Relaxed surfaces of Fe3Al3Si2 (P-1)

Miller indices refer to the conventional cell with roughly a = 4.7 Å, b = 6.3 Å, c = 7.4 Å, alpha = 101.2°, beta = 105.5°, gamma = 101.0°. A slab's termination, or an adsorbate's site, needn't be the most stable one. Unless it was free, the lattice is the bulk crystal's, which may come from another functional.

A (10-1) slab with N added as an adsorbate (24 Al, 24 Fe, 1 N and 16 Si atoms, net moment 0.4 μB), relaxed in RPBE with the first 32 atoms held:
65
Lattice="8.2745 0 0 2.3696 11.2671 0 0 0 21.807" pbc="T T F"
Al 6.562 4.558 5.815
Al 3.61 10.192 5.815
Fe 3.524 1.29 6.13
Al 3.828 3.689 6.123
Fe 8.846 6.923 6.13
Al 9.15 9.323 6.123
Si 1.236 1.749 6.187
Si 6.558 7.383 6.187
Si 5.849 1.603 6.561
Al 1.119 4.52 6.611
Si 2.897 7.237 6.561
Al 6.441 10.154 6.611
Fe 7.706 0.218 6.83
Fe 4.754 5.851 6.83
Fe 7.72 2.879 7.082
Fe 4.768 8.512 7.082
Fe 2.169 0.13 7.754
Fe 7.491 5.763 7.754
Si 4.108 1.542 8.367
Fe 2.084 2.731 8.355
Al 5.774 4.007 8.362
Si 9.43 7.176 8.367
Fe 7.406 8.364 8.355
Al 2.821 9.64 8.362
Al 3.204 4.857 8.53
Al 8.526 10.49 8.53
Si 0.285 1.264 8.667
Si 5.607 6.897 8.667
Fe 6.305 1.582 9.06
Fe 3.352 7.216 9.06
Al 8.43 3.992 9.155
Al 5.477 9.626 9.155
Al 2.206 0.659 10.169
Fe 4.38 3.105 10.234
Al 7.552 6.301 10.171
Fe 9.676 8.724 10.248
Si 2.131 3.421 10.622
Si 7.418 9.03 10.638
Al 4.519 5.448 10.777
Al 9.85 11.076 10.799
Al 4.905 0.663 10.944
Fe 8.582 1.971 10.939
Si 6.561 3.181 10.919
Al 1.943 6.301 10.943
Si 3.595 8.77 10.941
Fe 5.617 7.568 10.986
Fe 8.532 4.525 11.595
Fe 5.529 10.181 11.552
Fe 3 1.775 12.162
Fe 8.266 7.429 12.24
Fe 2.983 4.467 12.49
Fe 8.269 10.092 12.455
Si 4.825 3.047 12.714
Al 6.637 5.727 12.725
Si 1.857 8.765 12.765
Al 1.24 0.279 12.892
Si 1.266 2.921 13.062
Al 3.929 6.659 13.149
Si 6.471 8.556 13.123
Fe 7.107 3.271 13.161
Fe 4.195 9.065 13.161
Al 6.712 0.87 13.306
Al 4.042 0.068 13.506
Al 1.227 5.821 13.498
N 8.357 1.724 13.755

A (10-1) slab with N added as an adsorbate (24 Al, 24 Fe, 1 N and 16 Si atoms, net moment 0.2 μB), relaxed in RPBE with the first 32 atoms held:
65
Lattice="8.2745 0 0 2.3696 11.2671 0 0 0 21.807" pbc="T T F"
Al 6.562 4.558 5.815
Al 3.61 10.192 5.815
Fe 3.524 1.29 6.13
Al 3.828 3.689 6.123
Fe 8.846 6.923 6.13
Al 9.15 9.323 6.123
Si 1.236 1.749 6.187
Si 6.558 7.383 6.187
Si 5.849 1.603 6.561
Al 1.119 4.52 6.611
Si 2.897 7.237 6.561
Al 6.441 10.154 6.611
Fe 7.706 0.218 6.83
Fe 4.754 5.851 6.83
Fe 7.72 2.879 7.082
Fe 4.768 8.512 7.082
Fe 2.169 0.13 7.754
Fe 7.491 5.763 7.754
Si 4.108 1.542 8.367
Fe 2.084 2.731 8.355
Al 5.774 4.007 8.362
Si 9.43 7.176 8.367
Fe 7.406 8.364 8.355
Al 2.821 9.64 8.362
Al 3.204 4.857 8.53
Al 8.526 10.49 8.53
Si 0.285 1.264 8.667
Si 5.607 6.897 8.667
Fe 6.305 1.582 9.06
Fe 3.352 7.216 9.06
Al 8.43 3.992 9.155
Al 5.477 9.626 9.155
Al 7.566 6.324 10.14
Al 2.223 0.658 10.165
Fe 4.364 3.11 10.238
Fe 9.684 8.74 10.274
Si 2.112 3.418 10.626
Si 7.433 9.039 10.639
Al 4.512 5.464 10.758
Al 9.821 11.104 10.807
Al 4.87 0.685 10.948
Si 6.558 3.143 10.926
Al 1.948 6.303 10.927
Fe 5.63 7.587 10.927
Si 3.62 8.799 10.947
Fe 8.583 1.959 10.956
Fe 8.511 4.563 11.54
Fe 5.581 10.18 11.598
Fe 2.944 1.818 12.209
Fe 8.256 7.414 12.226
Fe 2.975 4.478 12.459
Fe 8.335 10.064 12.574
Al 1.271 0.174 12.714
Si 4.823 3.085 12.726
Al 6.595 5.763 12.669
Si 1.883 8.607 12.74
Si 1.179 2.973 13.104
Fe 7.152 3.409 13.142
Si 6.403 8.438 13.098
Al 3.926 6.62 13.161
Fe 4.164 9.026 13.209
Al 6.966 1.069 13.449
Al 9.448 5.757 13.483
Al 3.994 0.206 13.575
N 8.109 11.093 14.073

A (10-1) slab (24 Al, 24 Fe and 16 Si atoms), relaxed in RPBE with the first 32 atoms held:
64
Lattice="8.2745 0 0 2.3696 11.2671 0 0 0 21.807" pbc="T T F"
Al 6.562 4.558 5.815
Al 3.61 10.192 5.815
Fe 3.524 1.29 6.13
Al 3.828 3.689 6.123
Fe 8.846 6.923 6.13
Al 9.15 9.323 6.123
Si 1.236 1.749 6.187
Si 6.558 7.383 6.187
Si 5.849 1.603 6.561
Al 1.119 4.52 6.611
Si 2.897 7.237 6.561
Al 6.441 10.154 6.611
Fe 7.706 0.218 6.83
Fe 4.754 5.851 6.83
Fe 7.72 2.879 7.082
Fe 4.768 8.512 7.082
Fe 2.169 0.13 7.754
Fe 7.491 5.763 7.754
Si 4.108 1.542 8.367
Fe 2.084 2.731 8.355
Al 5.774 4.007 8.362
Si 9.43 7.176 8.367
Fe 7.406 8.364 8.355
Al 2.821 9.64 8.362
Al 3.204 4.857 8.53
Al 8.526 10.49 8.53
Si 0.285 1.264 8.667
Si 5.607 6.897 8.667
Fe 6.305 1.582 9.06
Fe 3.352 7.216 9.06
Al 8.43 3.992 9.155
Al 5.477 9.626 9.155
Al 2.238 0.689 10.152
Fe 4.364 3.098 10.248
Al 7.561 6.324 10.152
Fe 9.687 8.732 10.247
Si 2.108 3.417 10.639
Si 7.431 9.051 10.64
Al 4.513 5.457 10.778
Al 9.836 11.09 10.777
Al 4.896 0.674 10.945
Si 6.561 3.139 10.941
Al 1.943 6.308 10.946
Si 3.609 8.772 10.941
Fe 8.583 1.95 10.953
Fe 5.632 7.584 10.953
Fe 8.499 4.553 11.553
Fe 5.547 10.187 11.556
Fe 2.949 1.802 12.225
Fe 8.272 7.437 12.225
Fe 2.962 4.464 12.476
Fe 8.285 10.098 12.476
Al 1.275 0.161 12.699
Si 4.818 3.079 12.747
Al 6.597 5.798 12.697
Si 1.867 8.714 12.747
Si 1.158 2.932 13.119
Si 6.483 8.567 13.12
Al 6.849 0.993 13.181
Fe 7.144 3.394 13.178
Al 3.888 6.623 13.185
Fe 4.193 9.022 13.177
Al 4.115 0.129 13.493
Al 9.431 5.759 13.494

A (10-1) slab (36 Al, 36 Fe and 24 Si atoms), relaxed in r2SCAN:
96
Lattice="8.1845 0 0 2.2769 11.1006 0 0 0 26.174" pbc="T T F"
Al 6.45 4.597 7.104
Al 3.496 10.148 7.104
Al 3.753 3.799 7.339
Al 8.984 9.349 7.339
Fe 3.477 1.421 7.416
Fe 8.707 6.971 7.416
Si 1.232 1.899 7.484
Si 6.462 7.45 7.484
Si 5.763 1.8 7.873
Al 1.114 4.561 7.91
Si 2.809 7.35 7.873
Al 6.345 10.111 7.91
Fe 7.608 0.395 8.058
Fe 4.654 5.945 8.058
Fe 7.622 2.976 8.4
Fe 4.669 8.526 8.4
Fe 2.166 0.256 8.998
Fe 7.397 5.806 8.998
Al 5.7 4.091 9.616
Al 2.746 9.641 9.616
Si 4.061 1.616 9.654
Fe 2.049 2.8 9.654
Si 9.292 7.166 9.654
Fe 7.28 8.351 9.654
Al 3.127 4.921 9.765
Al 8.357 10.471 9.765
Si 8.454 1.39 9.933
Si 5.5 6.94 9.933
Fe 6.23 1.718 10.404
Al 8.333 4.069 10.446
Fe 3.277 7.269 10.404
Al 5.379 9.619 10.446
Al 2.205 0.796 11.395
Al 7.436 6.346 11.395
Fe 4.326 3.166 11.501
Fe 9.557 8.716 11.501
Si 2.083 3.516 11.92
Al 4.405 5.489 11.947
Si 7.314 9.067 11.92
Al 9.636 11.039 11.947
Al 4.81 0.778 12.281
Fe 8.451 2.029 12.277
Si 6.539 3.349 12.265
Al 1.856 6.328 12.281
Fe 5.497 7.579 12.277
Si 3.585 8.9 12.265
Fe 8.417 4.636 12.766
Fe 5.463 10.186 12.766
Fe 2.881 1.926 13.408
Fe 8.111 7.477 13.408
Al 1.257 0.234 13.893
Si 4.759 3.213 13.909
Fe 2.847 4.534 13.897
Al 6.488 5.785 13.893
Si 1.805 8.763 13.909
Fe 8.078 10.084 13.897
Al 6.892 1.074 14.227
Al 3.939 6.624 14.227
Si 1.03 3.046 14.254
Si 6.261 8.596 14.254
Fe 6.972 3.397 14.673
Fe 4.018 8.947 14.673
Al 3.862 0.216 14.779
Al 9.093 5.766 14.779
Al 2.965 2.494 15.728
Al 8.196 8.044 15.728
Fe 5.067 4.844 15.77
Fe 10.298 10.394 15.77
Si 2.844 5.173 16.241
Si 8.075 10.723 16.241
Al 8.171 1.641 16.409
Al 5.217 7.192 16.409
Fe 1.064 3.762 16.52
Si 7.237 4.947 16.52
Fe 6.295 9.312 16.52
Si 4.283 10.497 16.52
Al 5.598 2.471 16.558
Al 2.644 8.022 16.558
Fe 3.901 0.756 17.176
Fe 9.131 6.307 17.176
Fe 3.675 3.586 17.774
Fe 8.906 9.137 17.774
Fe 6.644 0.617 18.116
Fe 3.69 6.168 18.116
Al 1.999 2.001 18.264
Si 5.535 4.763 18.301
Al 7.23 7.552 18.264
Si 2.581 10.313 18.301
Si 1.882 4.663 18.69
Si 7.112 10.213 18.69
Al 7.545 2.764 18.835
Fe 7.821 5.142 18.758
Al 4.591 8.314 18.835
Fe 4.867 10.692 18.758
Al 4.848 1.965 19.07
Al 1.894 7.515 19.07

A (010) slab (24 Al, 24 Fe and 16 Si atoms), relaxed in r2SCAN:
64
Lattice="7.3407 0 0 -2.424 9.0786 0 0 0 25.0118" pbc="T T F"
Si 3.248 1.192 7.131
Si 2.036 5.731 7.131
Al 5.841 0.553 7.448
Al 4.629 5.092 7.448
Al -0.15 3.582 7.527
Al -1.362 8.121 7.527
Fe 4.944 2.754 7.646
Fe 3.732 7.293 7.646
Fe 2.408 3.406 7.722
Fe 1.196 7.946 7.722
Al 1.376 1.548 8.968
Al 0.164 6.088 8.968
Fe 3.986 1.047 9.403
Fe 2.774 5.587 9.403
Si 3.805 3.414 9.548
Si 2.593 7.953 9.548
Si 6.088 2.058 9.584
Si 4.876 6.598 9.584
Fe 5.924 4.442 9.734
Fe 4.712 8.982 9.734
Al 1.14 3.936 9.998
Al -0.072 8.475 9.998
Fe 0.191 2.276 11.407
Fe -1.021 6.815 11.407
Al 5.061 0.377 11.504
Al 2.665 1.737 11.488
Fe 4.865 2.74 11.473
Al 3.849 4.916 11.504
Al 1.453 6.276 11.488
Fe 3.653 7.279 11.473
Si -0.958 4.405 12.021
Si -2.17 8.944 12.021
Si 1.169 3.782 12.991
Si -0.043 8.321 12.991
Fe 3.898 0.907 13.539
Al 6.098 1.91 13.524
Al 3.703 3.27 13.508
Fe 2.686 5.446 13.539
Al 4.886 6.45 13.524
Al 2.491 7.809 13.508
Fe 1.232 1.371 13.605
Fe 0.02 5.91 13.605
Al -0.929 4.251 15.014
Al -2.141 8.79 15.014
Fe 1.627 3.744 15.278
Fe 0.415 8.283 15.278
Si 2.676 1.589 15.428
Si 1.464 6.128 15.428
Si 4.958 0.233 15.464
Si 3.746 4.773 15.464
Fe 4.777 2.6 15.609
Fe 3.565 7.139 15.609
Al 0.047 2.099 16.044
Al -1.165 6.638 16.044
Fe 6.355 0.241 17.29
Fe 5.143 4.78 17.29
Fe 3.819 0.893 17.366
Fe 2.607 5.432 17.366
Al 1.573 0.065 17.485
Al 0.361 4.605 17.485
Al 2.923 3.094 17.564
Al 1.711 7.633 17.564
Si 5.515 2.456 17.881
Si 4.303 6.995 17.881

A (011) slab (36 Al, 36 Fe and 24 Si atoms), relaxed in r2SCAN:
96
Lattice="9.3966 0 0 -4.2534 10.5031 0 0 0 25.6222" pbc="T T F"
Al -1.604 7.887 7.118
Al 3.094 7.887 7.118
Si 2.248 3.921 7.3
Si 6.947 3.921 7.3
Si 0.763 9.453 7.699
Si 5.461 9.453 7.699
Fe -0.136 3.79 7.775
Fe 4.562 3.79 7.775
Al 1.076 1.586 7.941
Al 5.774 1.586 7.941
Al 0.901 6.166 7.923
Al 5.599 6.166 7.923
Fe -1.631 10.152 7.974
Fe 3.068 10.152 7.974
Fe -1.448 5.796 8.341
Fe 3.25 5.796 8.341
Al 3.443 1.822 9.072
Al 8.141 1.822 9.072
Fe -2.89 8.084 9.27
Fe 1.809 8.084 9.27
Al -0.532 7.791 9.531
Al 4.166 7.791 9.531
Fe 2.101 3.798 9.714
Fe 6.799 3.798 9.714
Si -0.199 4.602 9.935
Si 4.5 4.602 9.935
Fe 0.404 10.305 9.875
Fe 5.103 10.305 9.875
Si -1.975 10.014 10.238
Si 2.724 10.014 10.238
Al 2.151 6.164 10.585
Al 6.849 6.164 10.585
Al 0.944 1.905 10.957
Al 5.642 1.905 10.957
Si 0.911 8.566 11.382
Si 5.609 8.566 11.382
Si -1.334 3.478 11.741
Si 3.364 3.478 11.741
Fe -1.496 8.258 11.772
Fe 3.202 8.258 11.772
Fe 1.023 4.324 11.946
Fe 5.721 4.324 11.946
Al 3.746 0.307 12.11
Al 8.444 0.307 12.11
Al -0.319 6.271 12.313
Al 4.379 6.271 12.313
Fe -2.865 10.449 12.346
Fe 1.833 10.449 12.346
Fe -0.125 2.243 13.276
Fe 4.573 2.243 13.276
Al 2.027 6.421 13.309
Al 6.725 6.421 13.309
Al 2.216 1.881 13.512
Al 6.914 1.881 13.512
Fe 0.685 8.368 13.677
Fe 5.383 8.368 13.677
Fe -1.494 4.434 13.85
Fe 3.204 4.434 13.85
Si -1.656 9.214 13.881
Si 3.042 9.214 13.881
Si 0.797 4.126 14.241
Si 5.495 4.126 14.241
Al 0.319 0.284 14.665
Al 5.017 0.284 14.665
Al -0.443 6.528 15.038
Al 4.256 6.528 15.038
Si -1.016 2.678 15.384
Si 3.683 2.678 15.384
Fe 1.304 2.386 15.747
Fe 6.002 2.386 15.747
Si -2.792 8.089 15.687
Si 1.906 8.089 15.687
Fe -0.393 8.894 15.908
Fe 4.305 8.894 15.908
Al 2.24 4.901 16.092
Al 6.938 4.901 16.092
Fe -0.101 4.607 16.352
Fe 4.598 4.607 16.352
Al 2.518 0.366 16.551
Al 7.217 0.366 16.551
Fe -1.542 6.896 17.281
Fe 3.156 6.896 17.281
Fe 3.339 2.539 17.648
Fe 8.037 2.539 17.648
Al 0.187 0.603 17.681
Al 4.885 0.603 17.681
Al 0.807 6.526 17.699
Al 5.506 6.526 17.699
Fe -2.854 8.902 17.847
Fe 1.844 8.902 17.847
Si 0.945 3.239 17.923
Si 5.643 3.239 17.923
Si -0.541 8.771 18.322
Si 4.158 8.771 18.322
Al -1.387 4.804 18.504
Al 3.312 4.804 18.504

A (01-1) slab (24 Al, 24 Fe and 16 Si atoms), relaxed in r2SCAN:
64
Lattice="8.1845 0 0 1.5567 9.2668 0 0 0 24.2505" pbc="T T F"
Al 3.75 4.361 7.203
Al 4.529 8.994 7.203
Al 4.784 1.681 7.581
Al 5.563 6.315 7.581
Al 7.49 2.459 7.801
Al 8.269 7.092 7.801
Fe 6.745 0.222 8.098
Fe 7.524 4.855 8.098
Fe 1.385 1.296 8.646
Fe 2.164 5.93 8.646
Si 1.313 3.699 8.748
Si 2.091 8.332 8.748
Fe 3.502 3.05 9.171
Si 5.737 3.866 9.183
Fe 4.28 7.683 9.171
Si 6.515 8.499 9.183
Si 3.249 0.743 9.963
Si 4.028 5.376 9.963
Si 7.704 1.036 10.093
Fe 5.457 1.579 10.07
Si 8.482 5.669 10.093
Fe 6.235 6.212 10.07
Fe 7.68 3.471 10.368
Fe 8.459 8.105 10.368
Fe 2.111 4.443 10.884
Fe 2.89 9.076 10.884
Al 1.439 2.186 11.211
Al 2.218 6.82 11.211
Al 4.038 2.978 11.643
Al 4.816 7.612 11.643
Al 5.276 0.264 12.022
Al 6.054 4.897 12.022
Al 6.641 2.404 12.228
Al 7.419 7.038 12.228
Al 8.657 4.323 12.607
Al 9.435 8.956 12.607
Al 2.293 0.482 13.04
Al 3.071 5.115 13.04
Fe 2.399 2.859 13.366
Fe 3.178 7.492 13.366
Fe 5.015 3.83 13.883
Fe 5.793 8.463 13.883
Fe 6.46 1.089 14.18
Si 4.213 1.632 14.157
Fe 7.238 5.723 14.18
Si 4.991 6.265 14.157
Si 0.483 1.925 14.288
Si 1.261 6.558 14.288
Si 6.958 3.436 15.068
Fe 1.009 4.252 15.079
Si 7.736 8.069 15.068
Fe 1.787 8.885 15.079
Si 3.197 3.603 15.502
Si 3.976 8.236 15.502
Fe 2.347 1.372 15.605
Fe 3.125 6.005 15.605
Fe 5.171 2.446 16.153
Fe 5.949 7.08 16.153
Al 4.426 0.209 16.45
Al 5.205 4.843 16.45
Al 7.132 0.987 16.67
Al 7.911 5.62 16.67
Al 0.76 2.94 17.048
Al 1.539 7.574 17.048

A (11-1) slab (48 Al, 48 Fe and 32 Si atoms), relaxed in r2SCAN with the first 46 atoms held:
128
Lattice="8.6729 0 0 2.0932 13.7612 0 0 0 27.6189" pbc="T T F"
Fe 1.779 3.457 11.732
Al 8.987 6.301 11.732
Fe 7.162 10.338 11.732
Al 5.697 13.182 11.732
Fe 8.251 2.132 12.146
Al 6.427 6.169 12.146
Fe 4.962 9.012 12.146
Al 3.137 13.049 12.146
Al 6.109 3.065 12.543
Al 2.819 9.945 12.543
Fe 4.464 4.764 12.65
Fe 9.847 11.645 12.65
Si 7.199 0.184 12.796
Si 3.909 7.065 12.796
Si 1.786 1.619 13.225
Fe 2.075 5.703 13.245
Si 7.169 8.5 13.225
Fe 7.458 12.584 13.245
Al 8.745 4.204 13.509
Al 5.456 11.085 13.509
Al 4.615 1.062 13.667
Al 1.325 7.942 13.667
Fe 7.996 6.444 13.931
Fe 4.706 13.324 13.931
Si 2.901 3.647 13.952
Si 8.284 10.527 13.952
Si 6.161 5.082 14.381
Si 2.871 11.963 14.381
Fe 0.224 0.502 14.526
Fe 5.607 7.382 14.526
Al 7.251 2.201 14.634
Al 3.962 9.082 14.634
Fe 5.109 3.134 15.031
Al 3.644 5.978 15.031
Fe 1.819 10.015 15.031
Al 9.027 12.859 15.031
Fe 2.909 1.809 15.445
Al 1.084 5.846 15.445
Fe 8.292 8.689 15.445
Al 6.467 12.726 15.445
Al 0.766 2.742 15.842
Al 6.149 9.623 15.842
Fe 7.794 4.441 15.949
Fe 4.504 11.322 15.949
Si 7.239 6.742 16.094
Si 3.95 13.622 16.094
Al 6.793 1.897 7.213
Al 3.503 8.778 7.213
Fe 4.627 0.479 7.291
Fe 1.337 7.36 7.291
Si 8.225 5.797 7.658
Si 4.936 12.678 7.658
Al 0.576 2.95 7.84
Al 5.959 9.83 7.84
Fe 2.381 1.302 7.982
Fe 7.764 8.183 7.982
Al 0.286 0.095 8.312
Al 5.669 6.976 8.312
Fe 7.212 3.89 8.614
Fe 3.922 10.77 8.614
Al 3.043 6.567 8.838
Al 8.426 13.448 8.838
Fe 5.074 2.359 8.934
Fe 1.784 9.24 8.934
Al 2.876 3.532 8.968
Al 8.259 10.413 8.968
Fe 1.121 5.169 9.445
Fe 6.504 12.05 9.445
Si 3.85 0.522 9.544
Si 9.233 7.403 9.544
Fe 7.373 5.991 9.868
Fe 4.083 12.872 9.868
Si 7.153 1.943 9.994
Si 3.863 8.824 9.994
Al 5.318 4.589 10.051
Al 2.028 11.47 10.051
Al 1.335 1.464 10.363
Al 6.718 8.344 10.363
Fe 4.694 6.793 10.588
Fe 10.077 13.674 10.588
Si 8.316 3.925 10.694
Si 5.026 10.806 10.694
Si 2.856 5.407 11.077
Si 8.239 12.288 11.077
Fe 5.562 0.806 11.249
Fe 2.272 7.687 11.249
Al 3.93 2.578 11.25
Al 9.313 9.459 11.25
Si 5.108 1.347 16.531
Si 1.818 8.228 16.531
Fe 5.396 5.396 16.612
Fe 2.106 12.277 16.612
Al 3.406 3.877 16.831
Al 8.789 10.758 16.831
Al 7.935 0.726 16.972
Al 4.645 7.607 16.972
Fe 2.631 6.14 17.235
Fe 8.014 13.02 17.235
Si 6.224 3.392 17.277
Si 2.934 10.273 17.277
Si 0.82 4.778 17.612
Si 6.203 11.658 17.612
Fe 3.552 0.149 17.767
Fe 8.935 7.03 17.767
Al 1.92 1.883 18.101
Fe 8.38 2.887 18.139
Al 7.303 8.764 18.101
Fe 5.091 9.768 18.139
Al 6.826 5.99 18.553
Al 3.536 12.87 18.553
Fe 6.184 1.486 18.688
Fe 2.894 8.366 18.688
Al 4.294 5.507 18.899
Al 9.677 12.388 18.899
Fe 2.348 4.072 19.173
Fe 7.731 10.953 19.173
Al 4.216 2.599 19.357
Si 1.844 6.424 19.434
Al 9.599 9.48 19.357
Si 7.227 13.305 19.434
Si 8.319 1.033 19.633
Si 5.029 7.913 19.633
Fe 8.682 5.001 19.793
Fe 5.392 11.882 19.793
Al 6.787 3.465 20.001
Al 3.497 10.346 20.001
Si 0.795 2.932 20.407
Si 6.178 9.813 20.407
